Relaxed point defects in As8S9 (P2/c)

Each is one defect in a periodic cell, named by the atoms that it adds and removes. Nearby atoms may have rearranged, and its site needn't be the most stable one. Unless it was free, the lattice is the bulk crystal's, which may come from another functional.

As in place of one S atom (As33S35, charge -1), loosely relaxed in r2SCAN+rVV10:
68
Lattice="7.829 0 8.9054 1.9837 9.7436 -8.9626 -1.9837 9.7436 8.9626" pbc="T T T"
As 1.319 11.976 -4.953
S 2.526 6.456 -3.237
As 4.312 9.895 -2.919
S 0.513 8.9 -2.282
S 0.601 14.017 -2.17
As 6.55 9.969 -1.727
S 3.075 11.265 -1.609
As 1.898 5.612 -1.259
As 2.061 15.506 -1.282
As 4.43 12.795 -0.676
As 0.307 7.54 -0.503
As 0.403 17.358 -0.534
S 3.836 8.081 -0.113
S 5.996 11.314 0.012
As 5.39 6.599 0.567
S 1.507 3.15 1.187
S 1.617 12.847 1.244
S 6.752 8.094 1.55
As 3.297 9.423 1.612
S 9.261 10.558 2.203
S 4.367 15.222 2.161
S -0.398 15.251 2.183
S 4.504 5.427 2.287
S -0.491 10.564 2.301
As 5.542 9.482 2.832
S 2.105 8.054 2.941
S 2.086 17.884 2.919
As 0.962 4.036 3.182
S 7.225 12.931 3.231
As 1.022 13.819 3.179
As 3.524 6.613 3.944
As 3.464 16.367 3.871
As -0.66 12.013 4.009
As 2.648 1.548 4.09
S 2.816 11.317 4.349
S 5.027 8.172 4.605
S 5.025 17.821 4.603
As 4.345 3.077 4.897
As 8.491 7.449 4.919
As 4.341 12.846 5.008
S 0.616 6.6 5.671
As 6.8 5.657 5.756
As 6.925 15.379 5.775
S 5.736 1.62 5.922
S 5.728 11.386 6.033
As 2.287 10.016 6.143
S 3.367 4.231 6.6
S 8.215 4.215 6.745
S 3.389 14.041 6.678
As 4.524 10.012 7.358
S 1.074 11.421 7.406
S 6.222 6.632 7.694
S 6.335 16.361 7.706
As 2.461 12.888 8.39
S 1.822 8.243 8.819
S 3.993 11.376 9.079
As 7.419 2.211 9.411
As 3.281 6.699 9.402
As 7.548 11.923 9.427
As 5.806 4.096 10.224
As 5.941 13.842 10.171
S 4.738 8.077 10.477
As 1.32 9.727 10.844
S 7.312 5.499 11.113
As 3.611 9.447 11.856
S 5.305 12.997 12.149
As 6.531 7.496 13.834
S 6.35 8.958 15.534

As in place of one S atom (As33S35, charge +1), loosely relaxed in r2SCAN+rVV10:
68
Lattice="7.829 0 8.9054 1.9837 9.7436 -8.9626 -1.9837 9.7436 8.9626" pbc="T T T"
As 1.86 10.703 -6.751
As 1.243 12.197 -4.815
S 2.596 6.622 -3.254
As 4.289 10.059 -2.885
S 0.532 4.337 -2.163
As 6.553 10.023 -1.712
S 3.133 11.46 -1.57
As 1.974 5.81 -1.258
As 1.904 15.259 -1.28
As 0.329 7.717 -0.583
As 4.534 12.919 -0.584
As 0.455 17.311 -0.592
S 3.889 8.226 -0.141
S 6.069 11.363 0.06
As 5.384 6.657 0.517
S 1.584 12.791 1.256
S 1.309 2.6 1.361
S 6.761 8.103 1.587
As 3.315 9.538 1.609
S -0.27 5.493 2.045
S -0.418 15.237 2.135
S 4.396 5.487 2.182
S 4.464 15.176 2.252
S -0.531 10.549 2.401
S 2.079 8.148 2.874
As 5.542 9.481 2.868
S 2.16 17.822 2.928
As 0.961 4.109 3.243
S 7.237 13.097 3.226
As 0.998 13.827 3.159
As 3.442 6.656 3.871
As 3.551 16.358 3.943
As -0.683 12.057 4.06
S 2.854 1.63 4.318
S 2.757 11.275 4.353
S 4.979 8.143 4.595
S 5.084 17.891 4.589
As 8.533 7.525 4.864
As 4.408 3.144 4.972
As 4.218 12.86 5.024
S 0.483 6.181 5.597
As 6.88 5.697 5.735
S 5.786 1.637 5.932
As 6.701 15.342 5.889
S 5.669 11.449 6.016
As 2.306 9.903 6.095
S -1.345 8.791 6.483
S 8.32 9.035 6.516
S 3.484 4.32 6.67
S 3.197 13.979 6.705
S 8.097 13.905 6.915
As 4.533 10.026 7.334
S 1.014 11.229 7.375
S 6.281 6.701 7.652
S 6.275 16.491 7.762
As 2.298 12.769 8.389
S 1.865 8.087 8.815
S 3.93 11.356 9.061
As 7.109 2.354 9.194
As 3.398 6.584 9.494
As 7.497 11.849 9.488
As 5.815 4.265 10.225
As 5.909 13.808 10.162
S 4.807 8.047 10.46
As 1.383 9.429 10.56
As 3.626 9.435 11.765
S 5.281 13.014 12.162
As 6.446 7.23 13.782

As in place of one S atom (As33S35, atomic moments summing to 0.5 μB), relaxed in r2SCAN+rVV10:
68
Lattice="7.829 0 8.9054 1.9837 9.7436 -8.9626 -1.9837 9.7436 8.9626" pbc="T T T"
As 1.556 10.375 -6.701
As 1.352 12 -4.894
S 2.588 6.618 -3.254
As 4.248 10.028 -2.883
S 0.538 4.264 -2.284
As 6.501 10.001 -1.684
S 3.067 11.415 -1.572
As 1.976 5.682 -1.307
As 1.942 15.434 -1.262
As 4.46 12.87 -0.575
As 0.312 7.529 -0.503
As 0.315 17.334 -0.531
S 3.837 8.153 -0.13
S 5.982 11.324 0.074
As 5.358 6.616 0.53
S 1.515 3.068 1.188
S 1.573 12.898 1.246
S 6.735 8.08 1.555
As 3.295 9.486 1.614
S 4.435 5.453 2.233
S 4.481 15.184 2.243
S -0.477 10.548 2.272
As 5.53 9.462 2.849
S 2.085 8.103 2.908
S 2.103 17.801 2.898
As 0.962 4.048 3.151
S 7.258 12.842 3.222
As 0.951 13.837 3.186
As 3.468 6.626 3.905
As 3.511 16.351 3.913
As -0.68 11.974 3.996
S 2.809 1.595 4.323
S 2.828 11.345 4.319
S 4.995 8.143 4.599
S 5.011 17.901 4.586
As 8.52 7.556 4.916
As 4.343 3.115 4.997
As 4.354 12.865 5.011
As 6.893 5.676 5.689
S 0.573 6.536 5.715
As 6.852 15.409 5.741
S 5.731 1.639 5.983
S 5.737 11.387 6.012
As 2.291 10.018 6.067
S 3.395 4.287 6.678
S 8.303 8.947 6.668
S 3.378 14.036 6.678
S 8.289 14.009 6.744
As 4.526 10.005 7.306
S 1.084 11.392 7.365
S 6.269 6.564 7.655
S 6.245 16.391 7.669
As 2.451 12.865 8.377
S 1.861 8.127 8.819
S 3.985 11.342 9.044
As 7.418 2.223 9.328
As 7.523 11.933 9.416
As 3.403 6.614 9.498
As 5.828 4.034 10.215
As 5.873 13.806 10.178
S 4.762 8.103 10.495
As 1.314 9.451 10.559
S 7.316 5.456 11.122
S 7.323 15.243 11.119
As 3.55 9.476 11.79
S 5.261 12.912 12.141
As 6.525 7.488 13.851
S 6.344 8.944 15.553
